Relaxed structures: Pm-3m BaMoO3(100) on I4/mcm CuAl2(110)

6 cells of BaMoO3(100) on 5 of CuAl2(110), with [001] along [1-13]; the film is strained by +3.8% and +0.4% in the plane and −1.2% along its normal. The learned potential PET-MAD placed the film on the substrate, for up to three pairs of terminations. DFT then relaxed up to 6 Å on each side of the interface, with the rest of the substrate held and the rest of the film rigid, and the same atoms of each slab alone.

The interface (60 Al, 18 Ba, 30 Cu, 18 Mo and 54 O atoms), relaxed in r2SCAN+rVV10:
180
Lattice="7.1868 4.2355 0 -9.5824 8.4711 0 0 0 35.84" pbc="T T F"
Al -0.003 2.121 6.548
Al -7.19 6.357 6.548
Al -2.399 6.357 6.548
Al 2.392 6.357 6.548
Al -4.795 10.592 6.548
Cu -3.593 4.236 6.983
Cu -1.198 4.237 6.987
Cu 1.199 4.236 6.983
Cu 3.593 4.237 6.987
Cu 5.99 4.236 6.983
Cu -8.385 8.473 6.987
Cu -5.988 8.471 6.983
Cu -3.594 8.473 6.987
Cu -1.197 8.471 6.983
Cu 1.197 8.473 6.987
Al -2.396 2.119 7.696
Al 2.395 2.119 7.696
Al -4.792 6.355 7.696
Al 0 6.355 7.696
Al -2.396 10.59 7.696
Al -0.001 0.754 9.089
Al -0.002 3.489 9.088
Al 4.79 3.489 9.088
Al -2.397 4.99 9.089
Al 2.395 4.99 9.089
Al -7.188 7.725 9.088
Al -2.397 7.725 9.088
Al 2.394 7.725 9.088
Al -4.792 9.226 9.089
Al -0.001 9.226 9.089
Al -2.395 2.118 10.422
Al 2.396 2.118 10.422
Al -4.791 6.354 10.422
Al 0 6.354 10.422
Al -2.395 10.589 10.422
Cu -3.593 4.236 11.174
Cu -1.198 4.236 11.174
Cu 1.198 4.236 11.174
Cu 3.593 4.236 11.174
Cu 5.989 4.236 11.174
Cu -8.385 8.471 11.174
Cu -5.989 8.471 11.174
Cu -3.593 8.471 11.174
Cu -1.198 8.471 11.174
Cu 1.198 8.471 11.174
Al 0 2.118 11.944
Al -7.187 6.353 11.944
Al -2.396 6.353 11.944
Al 2.396 6.353 11.944
Al -4.791 10.589 11.944
Al 2.424 3.425 13.243
Al -2.368 9.206 13.211
Al -0.03 5.043 13.257
Al 4.83 5.073 13.287
Al -4.839 7.663 13.29
Al 0.087 7.725 13.279
Al -2.403 11.966 13.269
Al -2.362 3.58 13.382
Al -4.77 4.946 13.353
Al -7.227 9.174 13.359
Al -4.9 10.579 14.629
Al -0.047 2.074 14.706
Al -6.998 6.343 14.669
Al 2.618 6.577 14.74
Al -2.471 6.225 14.759
Cu 1.23 4.294 15.175
Cu 3.602 4.387 15.331
Cu -3.615 8.411 15.254
Cu -1.15 8.361 15.277
Cu 5.961 4.139 15.402
Cu -6.034 8.51 15.525
Cu -1.123 4.19 15.609
Al -2.355 10.454 15.58
Cu 1.332 8.594 15.698
Cu -8.413 8.447 15.852
Al 0.158 6.345 15.993
Al 2.392 2.304 16.116
Cu -3.399 4.332 16.381
Al -2.212 2.068 16.681
Al -4.603 6.538 16.679
Al 0.376 1.717 17.597
Al 1.527 4.576 17.56
Al -1.849 5.856 17.634
Al -7.093 6.909 17.58
Al 2.302 7.227 17.649
Al 4.227 3.927 17.662
Al -0.373 8.357 17.673
Al -3.015 8.543 17.686
Al -5.421 9.701 17.661
Al -2.813 11.681 17.768
Mo 2.431 2.807 19.212
Mo 5.875 5.127 19.317
Mo 0.44 6.385 19.259
Mo -5.036 7.653 19.266
Mo -1.522 9.955 19.329
O 0.623 1.778 19.428
Mo -3.186 4.263 19.428
O 1.293 4.537 19.419
O -1.417 5.425 19.368
O -6.052 9.533 19.39
O -2.184 2.634 19.474
O -4.188 5.902 19.473
O -6.937 6.847 19.454
O 2.249 7.373 19.502
O 4.128 3.997 19.552
O -0.439 8.214 19.568
O -3.245 8.747 19.559
O -2.635 11.718 19.584
Ba -0.343 3.582 21.349
Ba -7.94 8.538 21.32
Ba -4.365 10.613 21.341
O 2.41 2.835 21.408
O 5.998 5.036 21.444
Ba 3.179 5.654 21.395
O 0.424 6.354 21.423
Ba -2.316 7.101 21.401
O -5.135 7.782 21.435
Ba 1.228 9.219 21.394
O -1.528 9.944 21.448
O -3.141 4.293 21.453
O 0.634 1.808 23.405
O -2.167 2.511 23.412
Mo 2.431 2.851 23.385
O 4.226 3.914 23.399
Mo -3.154 4.272 23.402
O 1.436 4.622 23.403
Mo 6.023 4.988 23.384
O -1.35 5.33 23.424
O -4.147 6.04 23.412
Mo 0.436 6.388 23.4
O -6.943 6.748 23.413
O 2.226 7.449 23.41
Mo -5.148 7.8 23.385
O -0.56 8.156 23.407
O -3.351 8.87 23.404
O -6.151 9.565 23.399
Mo -1.557 9.935 23.394
O -2.557 11.697 23.398
Ba -0.363 3.567 25.34
Ba 3.231 5.685 25.34
Ba -2.359 7.097 25.34
Ba -7.949 8.509 25.34
Ba 1.234 9.215 25.34
Ba -4.355 10.627 25.34
O 2.435 2.864 25.363
O -3.154 4.276 25.363
O 6.029 4.982 25.363
O 0.439 6.394 25.363
O -5.151 7.806 25.363
O -1.557 9.924 25.363
O 0.638 1.806 27.391
O -2.156 2.51 27.378
Mo 2.434 2.863 27.372
O 4.231 3.923 27.391
Mo -3.156 4.274 27.372
O 1.437 4.628 27.378
Mo 6.027 4.981 27.372
O -1.359 5.335 27.391
O -4.152 6.04 27.378
Mo 0.437 6.392 27.372
O -6.948 6.747 27.391
O 2.235 7.453 27.391
Mo -5.153 7.804 27.372
O -0.559 8.157 27.378
O -3.355 8.865 27.391
O -6.149 9.569 27.378
Mo -1.559 9.922 27.372
O -2.555 11.687 27.378
Ba -0.36 3.57 29.225
Ba 3.233 5.688 29.225
Ba -2.357 7.099 29.225
Ba -7.947 8.511 29.225
Ba 1.237 9.217 29.225
Ba -4.353 10.629 29.225
O 2.435 2.861 29.345
O -3.155 4.273 29.345
O 6.028 4.978 29.345
O 0.439 6.39 29.345
O -5.151 7.802 29.345
O -1.558 9.92 29.345

The strained slab of Pm-3m BaMoO3(100) alone (18 Ba, 18 Mo and 54 O atoms), relaxed in r2SCAN+rVV10:
90
Lattice="7.1868 4.2355 0 -9.5824 8.4711 0 0 0 23.04" pbc="T T F"
O 0.649 1.803 6.597
O -2.144 2.514 6.575
Mo 2.453 2.864 6.646
O 4.256 3.927 6.596
Mo -3.137 4.275 6.645
O 1.456 4.622 6.577
Mo 6.041 4.981 6.647
O -1.333 5.34 6.596
O -4.135 6.036 6.575
Mo 0.454 6.394 6.648
O -6.925 6.749 6.597
O 2.239 7.443 6.596
Mo -5.134 7.803 6.646
O -0.546 8.161 6.578
O -3.338 8.865 6.596
O -6.135 9.574 6.576
Mo -1.547 9.921 6.647
O -2.538 11.682 6.577
Ba -7.929 8.511 8.448
Ba -0.342 3.566 8.456
Ba 3.248 5.69 8.464
Ba -2.339 7.096 8.466
Ba 1.251 9.219 8.454
Ba -4.335 10.63 8.469
O 2.455 2.864 8.578
O -3.138 4.276 8.578
O 6.042 4.98 8.578
O 0.455 6.391 8.578
O -5.131 7.807 8.577
O -1.543 9.921 8.578
O 0.655 1.805 10.553
O -2.14 2.51 10.555
Mo 2.451 2.863 10.56
O 4.248 3.922 10.555
Mo -3.139 4.275 10.559
O 1.453 4.628 10.556
Mo 6.046 4.982 10.563
O -1.342 5.335 10.554
O -4.137 6.04 10.554
Mo 0.455 6.393 10.564
O -6.931 6.746 10.553
O 2.253 7.451 10.554
Mo -5.135 7.805 10.56
O -0.543 8.158 10.557
O -3.338 8.864 10.556
O -6.133 9.57 10.554
Mo -1.54 9.924 10.563
O -2.539 11.688 10.556
O 2.453 2.865 12.519
Ba -0.345 3.568 12.496
O -3.137 4.277 12.519
O 6.046 4.982 12.519
Ba 3.248 5.685 12.496
O 0.456 6.394 12.519
Ba -2.342 7.097 12.496
O -5.133 7.806 12.519
Ba -7.932 8.509 12.496
Ba 1.252 9.215 12.496
O -1.54 9.924 12.519
Ba -4.338 10.627 12.496
O 0.655 1.806 14.547
O -2.139 2.51 14.534
Mo 2.451 2.863 14.528
O 4.249 3.924 14.547
Mo -3.139 4.275 14.528
O 1.455 4.628 14.534
Mo 6.044 4.981 14.528
O -1.341 5.336 14.547
O -4.135 6.04 14.534
Mo 0.455 6.393 14.528
O -6.931 6.747 14.547
O 2.252 7.453 14.547
Mo -5.135 7.804 14.528
O -0.542 8.158 14.534
O -3.338 8.865 14.547
O -6.131 9.569 14.534
Mo -1.542 9.922 14.528
O -2.538 11.687 14.534
Ba -0.343 3.57 16.381
Ba 3.25 5.688 16.381
Ba -2.34 7.1 16.381
Ba -7.929 8.512 16.381
Ba 1.254 9.217 16.381
Ba -4.336 10.629 16.381
O 2.452 2.861 16.501
O -3.138 4.273 16.501
O 6.046 4.979 16.501
O 0.456 6.391 16.501
O -5.134 7.803 16.501
O -1.54 9.92 16.501

The interface (60 Al, 18 Ba, 30 Cu, 18 Mo and 54 O atoms), relaxed in r2SCAN+rVV10:
180
Lattice="7.1868 4.2355 0 -9.5824 8.4711 0 0 0 36" pbc="T T F"
Al -0.008 0.748 6.554
Al -0.005 3.498 6.552
Al 4.786 3.497 6.552
Al -2.404 4.984 6.554
Al 2.387 4.984 6.554
Al -7.192 7.733 6.552
Al -2.401 7.733 6.552
Al 2.391 7.733 6.552
Al -4.8 9.219 6.554
Al -0.008 9.219 6.554
Al -2.4 2.121 7.803
Al 2.391 2.121 7.803
Al -4.796 6.357 7.803
Al -0.004 6.357 7.803
Al -2.4 10.592 7.803
Cu -3.598 4.24 8.691
Cu -1.201 4.241 8.688
Cu 1.194 4.24 8.691
Cu 3.59 4.241 8.688
Cu 5.985 4.24 8.691
Cu -8.388 8.476 8.688
Cu -5.993 8.476 8.691
Cu -3.597 8.476 8.688
Cu -1.202 8.476 8.691
Cu 1.195 8.476 8.688
Al -0.005 2.123 9.391
Al -7.192 6.359 9.391
Al -2.401 6.359 9.391
Al 2.39 6.359 9.391
Al -4.797 10.594 9.391
Al -2.398 3.469 10.785
Al 2.394 3.469 10.785
Al -4.794 5.017 10.787
Al -0.003 5.017 10.787
Al 4.788 5.017 10.787
Al -4.793 7.704 10.785
Al -0.002 7.704 10.785
Al -7.19 9.252 10.787
Al -2.399 9.252 10.787
Al -2.398 11.94 10.785
Al 0 2.118 12.111
Al -7.187 6.353 12.111
Al -2.396 6.353 12.111
Al 2.396 6.353 12.111
Al -4.791 10.589 12.111
Cu -3.594 4.237 12.889
Cu -1.195 4.234 12.905
Cu 1.209 4.249 12.909
Cu 3.6 4.225 12.9
Cu 5.991 4.216 12.903
Cu -8.385 8.472 12.93
Cu -5.992 8.493 12.903
Cu -3.601 8.482 12.9
Cu -1.211 8.46 12.909
Cu 1.195 8.473 12.905
Al 4.785 6.337 13.674
Al -4.785 6.372 13.674
Al -0.001 6.354 13.696
Al 2.401 2.142 13.751
Al -2.402 10.566 13.751
Al -0.034 0.797 14.996
Al 0.051 3.486 15.007
Al -2.389 5.032 14.99
Al -7.153 7.676 14.996
Al 2.39 7.676 14.989
Al -0.051 9.221 15.007
Al 4.768 3.47 15.073
Al 2.426 4.967 15.079
Al -2.426 7.741 15.079
Al -4.768 9.237 15.074
Al 4.736 6.316 16.484
Al -4.735 6.39 16.484
Al 0 6.353 16.481
Al 2.487 2.161 16.581
Al -2.487 10.545 16.581
Cu -1.183 4.134 17.005
Cu -3.593 4.235 17.006
Cu -8.385 8.471 16.964
Cu 1.183 8.572 17.005
Cu 5.977 4.264 17.106
Cu -5.976 8.442 17.106
Cu 1.196 4.272 17.23
Cu -1.195 8.435 17.229
Cu 3.588 4.279 17.302
Cu -3.588 8.427 17.302
Al 0.043 2.049 17.853
Al -2.346 6.159 17.936
Al -7.229 6.421 17.853
Al 2.347 6.546 17.936
Al -4.79 10.588 18.422
Mo 0.002 6.351 19.495
O 0.212 1.801 19.636
Mo 2.086 3.029 19.571
Mo -3.592 4.234 19.604
Mo 5.372 4.995 19.602
O -1.924 5.511 19.648
O -7.396 6.667 19.636
O 1.927 7.192 19.648
Mo -5.369 7.708 19.602
Mo -2.083 9.673 19.572
O -6.073 9.857 19.571
O -3.505 11.317 19.572
O -2.574 2.549 19.686
O 0.919 4.627 19.734
O -4.61 5.918 19.686
O -0.916 8.076 19.734
O 3.683 4.097 19.755
O -3.68 8.606 19.756
Ba -8.383 8.469 21.406
Ba -0.786 3.541 21.545
Ba 0.79 9.162 21.545
O 1.984 2.791 21.622
O 5.645 4.933 21.62
O 0.002 6.351 21.641
O -5.642 7.769 21.62
O -1.981 9.912 21.623
O -3.592 4.234 21.673
Ba 2.756 5.686 21.693
Ba -2.753 7.016 21.693
Ba -4.79 10.587 21.746
O 0.202 1.767 23.617
O -2.588 2.472 23.62
Mo 1.981 2.808 23.606
O 3.796 3.882 23.619
Mo -3.592 4.233 23.622
O 0.993 4.586 23.622
Mo 5.616 4.947 23.613
O -1.788 5.289 23.638
O -4.596 5.995 23.62
Mo 0.002 6.351 23.621
O -7.385 6.7 23.617
O 1.791 7.413 23.638
Mo -5.613 7.755 23.613
O -0.99 8.116 23.622
O -3.792 8.821 23.619
O -6.611 9.514 23.629
Mo -1.978 9.894 23.606
O -2.968 11.659 23.629
O 1.999 2.823 25.584
Ba -0.799 3.526 25.561
O -3.591 4.234 25.584
O 5.593 4.94 25.584
Ba 2.795 5.643 25.561
O 0.003 6.352 25.584
Ba -2.795 7.055 25.561
O -5.587 7.764 25.584
Ba -8.385 8.467 25.561
Ba 0.798 9.173 25.561
O -1.994 9.882 25.584
Ba -4.792 10.585 25.561
O 0.202 1.764 27.612
O -2.592 2.468 27.599
Mo 1.997 2.821 27.593
O 3.795 3.882 27.612
Mo -3.592 4.233 27.593
O 1.001 4.586 27.599
Mo 5.591 4.939 27.593
O -1.795 5.294 27.612
O -4.589 5.998 27.599
Mo 0.001 6.351 27.593
O -7.385 6.705 27.612
O 1.799 7.411 27.612
Mo -5.589 7.762 27.593
O -0.995 8.115 27.599
O -3.791 8.823 27.612
O -6.585 9.527 27.599
Mo -1.995 9.88 27.593
O -2.991 11.645 27.599
Ba -0.797 3.528 29.446
Ba 2.797 5.646 29.446
Ba -2.793 7.058 29.446
Ba -8.383 8.47 29.446
Ba 0.8 9.175 29.446
Ba -4.789 10.587 29.446
O 1.999 2.819 29.566
O -3.591 4.231 29.566
O 5.592 4.937 29.566
O 0.002 6.349 29.566
O -5.587 7.76 29.566
O -1.994 9.878 29.566

The interface (60 Al, 18 Ba, 30 Cu, 18 Mo and 54 O atoms), relaxed in r2SCAN+rVV10:
180
Lattice="7.1868 4.2355 0 -9.5824 8.4711 0 0 0 38.4" pbc="T T F"
Al -0.008 0.748 7.479
Al -0.005 3.498 7.477
Al 4.786 3.497 7.477
Al -2.404 4.984 7.479
Al 2.387 4.984 7.479
Al -7.192 7.733 7.477
Al -2.401 7.733 7.477
Al 2.391 7.733 7.477
Al -4.8 9.219 7.479
Al -0.008 9.219 7.479
Al -2.4 2.121 8.728
Al 2.391 2.121 8.728
Al -4.796 6.357 8.728
Al -0.004 6.357 8.728
Al -2.4 10.592 8.728
Cu -3.598 4.24 9.616
Cu -1.201 4.241 9.613
Cu 1.194 4.24 9.616
Cu 3.59 4.241 9.613
Cu 5.985 4.24 9.616
Cu -8.388 8.476 9.613
Cu -5.993 8.476 9.616
Cu -3.597 8.476 9.613
Cu -1.202 8.476 9.616
Cu 1.195 8.476 9.613
Al -0.005 2.123 10.316
Al -7.192 6.359 10.316
Al -2.401 6.359 10.316
Al 2.39 6.359 10.316
Al -4.797 10.594 10.316
Al -2.398 3.469 11.709
Al 2.394 3.469 11.709
Al -4.794 5.017 11.712
Al -0.003 5.017 11.712
Al 4.788 5.017 11.712
Al -4.793 7.704 11.709
Al -0.002 7.704 11.709
Al -7.19 9.252 11.712
Al -2.399 9.252 11.712
Al -2.398 11.94 11.709
Al 0 2.118 13.036
Al -7.187 6.353 13.036
Al -2.396 6.353 13.036
Al 2.396 6.353 13.036
Al -4.791 10.589 13.036
Cu -3.591 4.242 13.839
Cu -1.194 4.23 13.84
Cu 1.197 4.237 13.815
Cu 3.59 4.242 13.84
Cu 5.986 4.232 13.839
Cu -1.187 8.447 13.809
Cu -8.395 8.48 13.806
Cu -6.001 8.497 13.808
Cu -3.594 8.472 13.829
Cu 1.208 8.464 13.805
Al -2.396 2.119 14.636
Al 2.366 2.128 14.619
Al 0.029 6.345 14.62
Al -4.821 6.359 14.588
Al -2.366 10.585 14.588
Al -7.196 7.719 15.905
Al -2.396 7.722 15.905
Al -4.79 9.223 15.905
Al 0.011 9.225 15.905
Al 0.022 0.757 15.955
Al 0.024 3.487 15.979
Al 4.76 3.565 15.953
Al -2.364 4.909 15.953
Al 2.373 4.986 15.979
Al 2.375 7.717 15.955
Al 2.276 2.134 17.396
Al 0.123 6.339 17.397
Al -4.891 6.368 17.37
Al -2.294 10.576 17.37
Al -2.394 2.119 17.517
Cu -3.605 4.216 18.041
Cu 6.003 4.257 18.041
Cu -8.361 8.396 18.04
Cu -6.006 8.456 18
Cu -1.179 8.488 18.001
Cu 1.176 8.548 18.04
Cu 1.199 4.236 18.117
Cu -3.592 8.472 18.084
Cu -1.156 4.134 18.175
Cu 3.554 4.339 18.174
Al -2.37 6.323 18.268
Al -4.814 10.622 18.268
Al 0.16 1.875 19.096
Al -7.185 6.354 19.053
Al 2.24 6.597 19.096
O 0.35 1.615 20.898
O -7.184 6.354 20.871
O 2.051 6.858 20.898
Ba -2.393 2.118 21.144
Ba -4.358 5.669 21.051
Ba -0.788 7.723 21.104
Ba -6.393 9.221 21.104
Ba -2.823 11.275 21.051
O 3.995 3.463 21.201
Ba 1.2 4.237 21.238
O -1.593 5.011 21.201
O -3.59 8.472 21.19
Mo -7.184 6.354 23.02
O -5.394 7.416 23.044
O -8.19 8.118 22.984
Mo -3.591 8.472 23.049
O 1.009 8.826 22.984
O -1.787 9.529 23.044
Mo 0.393 1.424 23.069
O 2.201 2.468 23.103
O -0.609 3.172 23.105
Mo 4.008 3.526 23.064
O -3.393 3.89 23.056
O 5.794 4.583 23.057
Mo -1.607 4.947 23.064
O 3.01 5.301 23.105
O 0.2 6.005 23.103
O -2.603 6.711 23.115
Mo 2.008 7.05 23.069
O -4.578 10.233 23.114
O 0.405 1.391 25.073
Ba -2.393 2.119 25.076
O 4.004 3.531 25.09
Ba 1.201 4.237 25.083
O -1.602 4.942 25.09
Ba -4.404 5.649 25.054
O -7.184 6.354 25.055
O 1.997 7.083 25.072
Ba -0.79 7.778 25.059
O -3.59 8.472 25.08
Ba -6.391 9.166 25.059
Ba -2.777 11.295 25.054
Mo 0.402 1.412 27.029
O 2.2 2.473 27.035
O -0.594 3.179 27.035
Mo 3.995 3.53 27.029
O -3.39 3.885 27.035
O 5.793 4.59 27.035
Mo -1.594 4.942 27.029
O 2.999 5.296 27.035
O 0.204 6.002 27.035
Mo -7.184 6.354 27.029
O -2.59 6.708 27.035
Mo 1.999 7.06 27.029
O -5.386 7.414 27.035
O -8.18 8.12 27.035
Mo -3.591 8.472 27.029
O 1.003 8.826 27.035
O -1.793 9.532 27.035
O -4.587 10.238 27.035
O 0.406 1.412 29.019
O 4 3.53 29.019
O -1.59 4.942 29.019
O -7.18 6.354 29.019
O 2.003 7.06 29.019
O -3.586 8.472 29.019
Ba -2.396 2.118 29.106
Ba 1.197 4.236 29.106
Ba -4.392 5.648 29.106
Ba -0.799 7.766 29.106
Ba -6.389 9.178 29.106
Ba -2.795 11.295 29.106
Mo 0.394 1.411 30.927
Mo 3.988 3.529 30.927
Mo -1.602 4.941 30.927
Mo 1.991 7.058 30.927
Mo -3.598 8.47 30.927
Mo -0.005 10.588 30.927
O 2.204 2.476 30.999
O -0.598 3.177 31.024
O -3.386 3.888 30.999
O 5.797 4.594 30.999
O 2.996 5.295 31.024
O 0.208 6.006 30.999
O -2.594 6.707 31.024
O -5.382 7.418 30.999
O -8.184 8.118 31.024
O 0.999 8.824 31.024
O -1.789 9.536 30.999
O -4.591 10.236 31.024

The strained slab of Pm-3m BaMoO3(100) alone (18 Ba, 18 Mo and 54 O atoms), relaxed in r2SCAN+rVV10:
90
Lattice="7.1868 4.2355 0 -9.5824 8.4711 0 0 0 23.04" pbc="T T F"
O 0.405 1.415 6.527
O 3.999 3.532 6.527
O -1.591 4.944 6.527
O -7.181 6.356 6.527
O 2.002 7.062 6.527
O -3.587 8.474 6.527
Ba -2.391 2.121 6.665
Ba 1.203 4.239 6.665
Ba -4.387 5.651 6.665
Ba -0.794 7.768 6.665
Ba -6.384 9.18 6.665
Ba -2.79 11.298 6.665
Mo 0.404 1.415 8.513
O 2.201 2.474 8.519
O -0.594 3.18 8.519
Mo 3.998 3.533 8.513
O -3.389 3.886 8.519
O 5.795 4.592 8.519
Mo -1.592 4.945 8.513
O 3 5.298 8.519
O 0.205 6.004 8.519
Mo -7.182 6.356 8.513
O -2.59 6.71 8.519
Mo 2.002 7.062 8.513
O -5.385 7.415 8.519
O -8.18 8.121 8.519
Mo -3.588 8.474 8.513
O 1.004 8.827 8.519
O -1.791 9.533 8.519
O -4.586 10.239 8.519
O 0.405 1.415 10.545
O 3.998 3.533 10.545
O -1.592 4.945 10.545
O -7.181 6.357 10.545
O 2.002 7.063 10.545
O -3.588 8.475 10.545
Ba -2.391 2.121 10.556
Ba 1.203 4.239 10.556
Ba -4.387 5.651 10.556
Ba -0.793 7.768 10.556
Ba -6.383 9.18 10.556
Ba -2.79 11.298 10.556
Mo 0.404 1.415 12.496
O 2.202 2.476 12.502
O -0.592 3.182 12.503
Mo 3.998 3.533 12.496
O -3.388 3.887 12.502
O 5.796 4.593 12.502
Mo -1.592 4.945 12.496
O 3.002 5.299 12.503
O 0.206 6.005 12.502
Mo -7.182 6.357 12.496
O -2.588 6.711 12.503
Mo 2.001 7.063 12.496
O -5.384 7.417 12.502
O -8.178 8.123 12.503
Mo -3.588 8.474 12.496
O 1.005 8.829 12.503
O -1.79 9.535 12.502
O -4.585 10.241 12.503
O 0.409 1.415 14.487
O 4.002 3.533 14.487
O -1.588 4.945 14.487
O -7.178 6.357 14.487
O 2.006 7.063 14.487
O -3.584 8.474 14.487
Ba -2.394 2.121 14.573
Ba 1.2 4.239 14.573
Ba -4.39 5.651 14.573
Ba -0.797 7.769 14.573
Ba -6.386 9.18 14.573
Ba -2.793 11.298 14.573
Mo 0.397 1.414 16.395
Mo 3.99 3.532 16.395
Mo -1.6 4.944 16.395
Mo -7.189 6.355 16.395
Mo 1.994 7.061 16.395
Mo -3.596 8.473 16.395
O 2.206 2.479 16.467
O -0.596 3.18 16.492
O -3.384 3.891 16.467
O 5.8 4.597 16.467
O 2.998 5.298 16.492
O 0.21 6.009 16.467
O -2.592 6.71 16.492
O -5.38 7.421 16.467
O -8.182 8.121 16.492
O 1.001 8.827 16.492
O -1.786 9.539 16.467
O -4.588 10.239 16.492
